Relaxed structures from a DFT study of a Si dangling bond (backed by three C) near the interface of SiO2 on the polar faces of 4H-SiC

They can include metastable forms and reference structures, such as a clean host or a free molecule. Learned potentials proposed many of the starting structures, and made any amorphous part.

A reaction's end (C91FH7O63Si120), relaxed in HSE06:
282
Lattice="11.0972 0 0 -0.4268 11.089 0 -0.8096 0.6209 25.9901" pbc="T T T"
C 4.056 4.635 0.514
C 3.164 7.625 0.638
C 7.961 1.049 0.742
C 4.933 1.634 0.658
C 0.966 5.301 0.733
C 6.152 6.864 0.713
C 8.27 9.033 0.712
C 10.848 0.115 0.779
C 1.884 2.382 0.772
C 10.011 3.053 0.803
C 7.029 3.891 0.789
C 9.181 6.069 0.814
C 0.179 8.291 0.815
C 5.302 9.818 0.791
C 2.315 10.562 0.771
Si 3.625 2.898 1.242
Si 2.748 5.852 1.18
Si 5.732 5.13 1.302
Si 4.872 8.087 1.341
Si 7.031 10.328 1.28
Si 1.457 0.663 1.392
Si 6.594 2.177 1.361
Si 0.604 3.58 1.396
Si 8.734 4.321 1.4
Si -0.229 6.585 1.445
Si 7.85 7.323 1.357
Si 1.892 8.82 1.353
Si 9.978 9.501 1.387
Si 4.032 11.044 1.371
Si 9.63 1.366 1.509
C 2.747 5.843 3.131
C 6.59 2.152 3.245
C 3.617 2.898 3.169
C 5.723 5.112 3.201
C 7.872 7.32 3.239
C 4.873 8.073 3.223
C 1.901 8.806 3.239
C 7.03 10.314 3.197
C 4.031 11.037 3.248
C 1.465 0.668 3.269
C 9.599 1.388 3.342
C 0.616 3.609 3.272
C 8.732 4.358 3.271
C -0.225 6.572 3.297
C 9.996 9.522 3.267
Si 5.306 3.388 3.848
Si 2.338 4.126 3.826
Si 4.444 6.342 3.827
Si 6.588 8.572 3.838
Si 6.167 0.429 3.866
Si 3.182 1.179 3.862
Si 0.207 1.895 3.927
Si 8.294 2.633 3.895
Si 10.441 4.844 3.897
Si 7.433 5.595 3.858
Si 1.494 7.072 3.855
Si 9.577 7.804 3.892
Si 3.603 9.308 3.869
Si 0.615 10.026 3.885
Si 8.722 10.75 3.904
C 5.308 3.381 5.746
C 2.34 4.125 5.736
C 7.437 5.596 5.747
C 4.449 6.344 5.729
C 1.49 7.073 5.749
C 6.585 8.566 5.736
C 6.165 0.417 5.756
C 3.18 1.173 5.763
C 0.197 1.897 5.798
C 8.292 2.631 5.773
C 10.439 4.849 5.773
C 9.58 7.807 5.772
C 3.603 9.305 5.762
C 0.617 10.029 5.777
C 8.719 10.754 5.782
Si 1.478 0.668 6.405
Si 9.574 1.395 6.386
Si 6.581 2.137 6.378
Si 3.609 2.893 6.389
Si 0.637 3.628 6.381
Si 8.723 4.361 6.372
Si 5.724 5.111 6.36
Si 2.759 5.844 6.382
Si -0.22 6.578 6.37
Si 7.859 7.328 6.361
Si 4.88 8.067 6.37
Si 1.904 8.798 6.389
Si 10.006 9.531 6.399
Si 7.01 10.277 6.396
Si 4.033 11.026 6.392
C 8.726 4.357 8.248
C 5.72 5.113 8.242
C -0.216 6.583 8.244
C 7.856 7.334 8.234
C 1.475 0.671 8.293
C 9.572 1.391 8.257
C 6.576 2.126 8.259
C 3.609 2.887 8.286
C 0.641 3.629 8.257
C 2.755 5.843 8.279
C 4.881 8.065 8.264
C 1.903 8.798 8.278
C 10.006 9.537 8.281
C 7.009 10.281 8.286
C 4.03 11.022 8.287
Si 10.036 3.106 8.847
Si 6.986 3.858 8.833
Si 9.156 6.116 8.819
Si 7.87 0.918 8.914
Si 4.878 1.652 8.941
Si 1.906 2.402 8.925
Si 4.028 4.61 8.918
Si 1.048 5.346 8.907
Si 6.158 6.832 8.885
Si 3.184 7.567 8.914
Si 0.193 8.303 8.897
Si 8.291 9.047 8.901
Si 5.303 9.785 8.921
Si 2.328 10.524 8.915
Si -0.669 11.268 8.907
C 10.048 3.094 10.706
C 6.975 3.847 10.681
C 9.152 6.12 10.664
C 7.874 0.922 10.821
C 1.903 2.411 10.829
C 4.03 4.611 10.825
C 1.046 5.343 10.814
C 6.158 6.83 10.779
C 3.187 7.568 10.819
C 0.188 8.296 10.784
C 8.29 9.046 10.793
C 5.303 9.783 10.825
C 2.323 10.525 10.803
C -0.673 11.275 10.796
C 4.874 1.65 10.868
Si 8.725 4.353 11.086
Si 1.466 0.677 11.407
Si 6.601 2.162 11.447
Si 5.766 5.093 11.385
Si -0.269 6.561 11.378
Si 7.873 7.299 11.381
Si 1.892 8.801 11.411
Si 10.008 9.543 11.391
Si 7.015 10.28 11.437
Si 9.582 1.426 11.452
Si 3.595 2.902 11.502
Si 0.599 3.622 11.457
Si 2.755 5.846 11.451
Si 4.896 8.059 11.463
Si 4.018 10.997 11.483
C 8.732 4.337 12.808
C 1.472 0.678 13.262
C 5.81 5.08 13.261
C -0.297 6.53 13.273
C 7.891 7.267 13.273
C 1.871 8.791 13.289
C 10.011 9.557 13.258
C 7.014 10.279 13.324
C 9.579 1.452 13.426
C 6.618 2.173 13.373
C 0.559 3.627 13.411
C 2.764 5.869 13.369
C 4.914 8.049 13.403
C 4.014 10.975 13.406
C 3.578 2.924 13.462
Si 10.186 4.791 13.836
Si 7.631 5.435 13.784
Si 1.393 7.076 13.839
Si 9.583 7.814 13.835
Si 8.351 2.881 13.868
Si 4.55 6.293 13.925
Si 0.61 10.047 13.882
Si 8.723 10.774 13.924
Si 6.166 0.428 13.968
Si 3.157 1.146 13.961
Si 0.22 1.872 13.993
Si 5.35 3.41 13.951
Si 6.657 8.525 13.956
Si 3.552 9.204 14.039
Si 2.239 4.197 14.052
C 8.715 4.41 15.124
F 1.1 7.199 15.398
O 4.786 6.129 15.55
O 9.506 7.937 15.46
O 0.667 10.219 15.521
O 6.068 0.448 15.585
O 2.952 1.028 15.589
O 5.546 3.611 15.575
O 6.975 8.569 15.586
O 3.327 8.905 15.648
O 8.728 10.513 15.553
O 0.428 1.659 15.652
O 2.002 4.493 15.664
Si 8.475 9.004 16.118
Si 1.529 0.543 16.217
H 8.7 4.453 16.209
Si 5.191 4.879 16.513
Si 6.235 0.766 17.148
H 10.406 1.773 17.09
Si 2.432 5.106 17.114
Si 3.1 8.231 17.126
O 2.579 6.703 17.206
O 7.461 1.799 17.315
O 3.895 4.474 17.385
O 6.267 5.268 17.647
O 8.759 8.948 17.681
O 4.9 1.47 17.752
O 4.566 8.25 17.785
O 1.232 11.486 17.814
O 10.024 1.553 17.949
O 6.111 10.438 17.88
O 2.081 9.082 18.055
O 1.521 4.557 18.331
Si 8.615 2.167 18.383
O 8.725 3.788 18.507
Si 5.61 9.1 18.647
O 8.961 6.484 18.706
Si 8.406 7.992 18.929
Si 1.492 10.31 18.929
O 6.798 8.082 19.044
Si 4.561 2.221 19.152
Si 5.879 5.04 19.244
O 2.998 2.591 19.305
O 5.486 3.49 19.432
Si 8.701 5.08 19.483
Si 1.89 3.696 19.665
H 4.827 5.942 19.705
O 0.088 10.025 19.663
O 8.179 1.471 19.777
O 4.903 9.571 20.006
O 7.224 5.24 20.123
O 2.535 10.65 20.142
O 0.531 3 20.202
O 4.976 1.167 20.293
O 9.069 8.597 20.255
O 9.787 4.852 20.649
Si 4.075 10.769 20.672
Si -0.993 9.695 20.814
O 2.435 4.653 20.884
Si 8.676 1.166 21.277
Si -0.514 3.598 21.297
O 9.252 10.98 21.304
O 9.54 2.462 21.741
O 1.056 6.697 21.767
O -0.235 9.018 22.076
O 7.353 0.934 22.204
Si 1.654 5.246 22.18
O 4.516 10.686 22.229
O 0.412 4.22 22.494
Si 0.197 7.636 22.766
Si 5.627 11.534 23.066
O 9.974 6.794 23.224
O 2.533 5.499 23.516
O 5.229 1.577 23.842
O 8.831 4.464 24.129
O 1.145 7.92 24.053
O 4.117 3.703 24.243
O 9.755 2.035 24.341
O 5.073 5.998 24.327
O 3.931 8.188 24.288
O 6.671 8.253 24.303
O 6.168 10.66 24.301
O 2.631 1.583 24.382
O 2.376 10.118 24.352
O 8.711 10.38 24.359
O -0.002 11.256 24.353
Si 9.591 5.88 24.491
Si 3.678 5.177 24.618
Si 4.083 2.205 24.762
Si 5.314 7.519 24.837
Si 2.436 8.565 24.779
Si 7.312 9.679 24.849
Si 1.498 11.326 24.92
Si 9.63 11.632 24.908
Si 8.795 3.125 25.07
O -0.1 5.669 25.312
O 7.445 2.148 25.358
O 8.552 6.765 25.373
H 0.992 3.011 25.668
H 6.25 4.5 25.685
H -0.65 8.867 25.711
H 4.463 10.45 25.689
